Relaxed surfaces of SnGe4Si5 (I-4)

Miller indices refer to the conventional cell with roughly a = 8.9 Å, c = 5.6 Å. A slab's termination, or an adsorbate's site, needn't be the most stable one. Unless it was free, the lattice is the bulk crystal's, which may come from another functional.

A (231) slab (40 Ge, 50 Si and 10 Sn atoms), relaxed in r2SCAN with the first 36 atoms held:
100
Lattice="13.7844 0 0 -1.135 14.3115 0 0 0 25.5801" pbc="T T F"
Si 4.555 4.264 10.99
Si 11.447 4.264 10.99
Si 5.749 8.766 11.15
Si 12.641 8.766 11.15
Si 3.505 8.039 11.453
Si 10.397 8.039 11.453
Ge 4.588 12.385 11.66
Ge 11.48 12.385 11.66
Si 2.266 11.83 11.991
Si 9.158 11.83 11.991
Ge 4.529 2.155 12.157
Ge 11.421 2.155 12.157
Si 2.323 1.238 12.426
Si 9.216 1.238 12.426
Ge 3.613 5.881 12.499
Ge 10.505 5.881 12.499
Sn 1.151 5.074 12.845
Sn 8.044 5.074 12.845
Ge 2.222 9.569 12.804
Ge 9.114 9.569 12.804
Si -0.034 8.883 13.251
Si 6.858 8.883 13.251
Si 1.16 13.384 13.41
Si 8.052 13.384 13.41
Si 5.808 12.657 13.713
Si 12.7 12.657 13.713
Ge 1.134 2.692 13.92
Ge 8.026 2.692 13.92
Si 5.704 2.137 14.251
Si 12.596 2.137 14.251
Ge -0.061 6.774 14.417
Ge 6.832 6.774 14.417
Si 4.626 5.857 14.686
Si 11.519 5.857 14.686
Ge 5.916 10.499 14.759
Ge 12.808 10.499 14.759
Ge -0.266 4.033 7.267
Ge 12.543 7.22 7.594
Ge 5.684 7.746 7.552
Ge 12.212 9.983 7.698
Ge 5.257 10.327 7.674
Ge 11.614 0.239 7.849
Ge 4.917 0.265 7.757
Si 11.761 2.644 8.132
Si 5.416 2.604 8.309
Si 3.912 6.504 8.451
Si 10.602 6.288 8.553
Sn 2.856 10.223 8.64
Sn 9.764 10.202 8.598
Si 3.646 4.184 8.842
Si 10.049 4.036 8.91
Si 7.654 3.309 9.145
Si 1.311 3.481 9.056
Si 1.807 14.188 9.129
Si 8.524 14.139 9.188
Ge 2.163 7.788 9.375
Ge 9.028 7.807 9.403
Si -0.143 7.16 9.74
Si 6.712 7.199 9.685
Ge 1.178 11.917 9.813
Ge 8.044 11.868 9.826
Si 12.648 10.878 10.049
Si 5.743 10.879 10.086
Ge 1.354 1.326 10.186
Ge 8.101 1.229 10.283
Sn 12.589 0.468 10.44
Sn 5.54 0.407 10.453
Ge -0.037 4.912 10.525
Ge 6.774 4.978 10.581
Sn 3.476 9.701 15.062
Ge 4.564 14.214 15.1
Sn 10.25 9.89 15.228
Ge 11.452 14.147 15.197
Si 9.118 13.351 15.543
Si 2.293 13.505 15.483
Si 4.543 3.677 15.69
Si 11.474 3.715 15.696
Si 9.224 2.931 16.04
Si 2.268 2.894 16.053
Ge 10.336 7.421 16.118
Ge 3.428 7.354 16.182
Si 8.076 6.84 16.546
Ge 8.819 0.64 16.621
Si 1.13 6.9 16.563
Ge 1.85 0.572 16.66
Ge 2.436 11.433 16.712
Ge 7.727 4.547 16.973
Ge 0.831 4.588 17.014
Si 6.808 10.413 16.999
Si 0.036 10.715 16.977
Ge 9.097 11.46 17.126
Si 5.271 6.825 17.542
Si 12.191 6.978 17.511
Ge 4.902 11.883 17.508
Sn 6.393 0.262 17.736
Si 5.539 4.472 17.699
Si 12.42 4.601 17.707
Sn 12.59 13.231 17.677
Si 0.09 8.46 18.047
Si 6.966 8.258 18.072

A (213) slab (28 Ge, 35 Si and 7 Sn atoms), relaxed in r2SCAN with the first 27 atoms held:
70
Lattice="6.8922 0 0 1.1514 19.0449 0 0 0 26.0619" pbc="T T F"
Si 6.855 10.357 10.814
Si 2.354 2.807 10.866
Sn 1.151 6.58 10.855
Si 5.706 14.249 10.862
Si 4.626 17.951 10.878
Ge 5.68 12.105 11.964
Ge 2.462 0.737 12.076
Si 4.598 15.929 12.129
Ge 1.134 4.36 12.235
Ge 6.812 8.422 12.239
Si 5.704 3.777 12.512
Sn 0 0 12.553
Si 4.555 7.669 12.56
Si 3.475 11.372 12.577
Si 2.354 15.272 12.564
Ge 4.529 5.526 13.663
Si 3.446 9.349 13.827
Ge 2.462 13.202 13.774
Ge 5.66 1.843 13.938
Ge 1.134 16.826 13.933
Si 5.704 16.242 14.21
Si 3.404 1.089 14.259
Si 2.323 4.792 14.275
Si 1.202 8.692 14.262
Sn 6.892 12.465 14.252
Ge 4.529 17.991 15.361
Ge 1.31 6.622 15.472
Ge 3.266 5.758 7.028
Ge 2.54 8.276 7.179
Sn 3.213 1.018 7.386
Si 6.536 12.187 7.562
Si 1.458 4.682 8.075
Si 7.279 8.333 8.066
Si 5.429 16.032 8.406
Ge 4.858 13.707 8.53
Ge 6.597 6.148 8.564
Ge 1.145 2.392 8.728
Si 5.88 10.122 8.688
Ge 3.56 17.63 8.676
Sn 2.066 13.044 8.932
Si 5.545 1.771 9.023
Si 3.601 9.352 9.088
Si 7.774 16.865 9.116
Si 4.407 5.473 9.175
Ge 6.828 18.753 10.266
Si 4.594 3.444 10.417
Ge 3.627 7.347 10.415
Ge 2.326 10.915 10.484
Ge 1.111 14.952 10.538
Si 2.348 2.799 15.545
Ge 5.516 14.336 15.636
Ge 6.882 10.198 15.652
Si 7.004 2.094 15.932
Si 4.518 9.686 15.915
Sn 5.758 5.742 15.977
Si 3.304 13.495 16.025
Si 2.274 17.125 16.03
Ge 7.73 18.929 16.758
Si 7.16 13.913 17.249
Ge 4.741 7.748 17.33
Ge 3.648 11.458 17.311
Si 2.261 15.114 17.39
Ge 6.116 3.637 17.54
Si 3.728 2.704 17.622
Si 2.293 6.811 17.721
Si 1.14 10.683 17.793
Sn 5.319 18.937 17.88
Ge 1.89 4.263 17.966
Si 7.36 8.416 18.06
Ge 6.214 12.172 18.694

A (100) slab (24 Ge, 30 Si and 6 Sn atoms), relaxed in r2SCAN:
60
Lattice="5.6342 0 0 0 17.7913 0 0 0 28.284" pbc="T T F"
Ge 1.714 12.04 7.478
Ge 3.54 10.372 7.83
Ge 4.529 6.344 8.284
Ge 4.685 15.113 8.418
Si 2.983 8.186 8.469
Si 0.101 10.702 8.79
Si 5.185 1.129 8.915
Si 3.615 17.173 8.865
Sn 2.858 13.442 9.483
Si 1.458 -0.001 9.781
Sn 3.097 4.729 9.816
Si 1.185 8.846 9.771
Si 5.408 7.091 10.525
Si 5.631 16.053 10.503
Ge 4.253 2.5 10.648
Ge 4.326 11.542 10.632
Si 2.733 9.822 11.382
Ge 1.179 5.37 11.501
Ge 1.293 14.239 11.499
Si 2.69 0.925 11.556
Ge 3.989 7.953 12.232
Ge 4.112 16.853 12.238
Si 5.545 3.546 12.42
Si 5.628 12.454 12.44
Si 2.738 6.148 13.209
Ge 1.53 10.808 13.238
Si 2.833 15.035 13.194
Ge 1.398 1.907 13.298
Si 4.139 4.448 14.142
Sn 5.559 8.927 14.078
Si 4.229 13.343 14.142
Sn 5.559 17.76 14.206
Ge 1.398 6.989 14.986
Ge 1.53 15.879 15.046
Si 2.738 2.748 15.075
Si 2.833 11.652 15.09
Si 5.628 14.233 15.844
Si 5.545 5.349 15.864
Ge 4.112 9.833 16.046
Ge 3.989 0.942 16.052
Si 2.69 7.97 16.728
Ge 1.179 3.526 16.783
Ge 1.293 12.447 16.785
Si 2.733 16.865 16.902
Ge 4.253 6.396 17.636
Ge 4.326 15.145 17.652
Si 5.408 1.805 17.759
Si 5.631 10.634 17.781
Si 1.185 0.05 18.513
Sn 3.097 4.167 18.469
Si 1.458 8.896 18.503
Sn 2.858 13.245 18.801
Si 5.185 7.766 19.369
Si 3.615 9.514 19.419
Si 0.101 15.985 19.494
Si 2.983 0.71 19.815
Ge 4.685 11.574 19.866
Ge 4.529 2.551 20
Ge 3.54 16.315 20.454
Ge 1.714 14.647 20.806
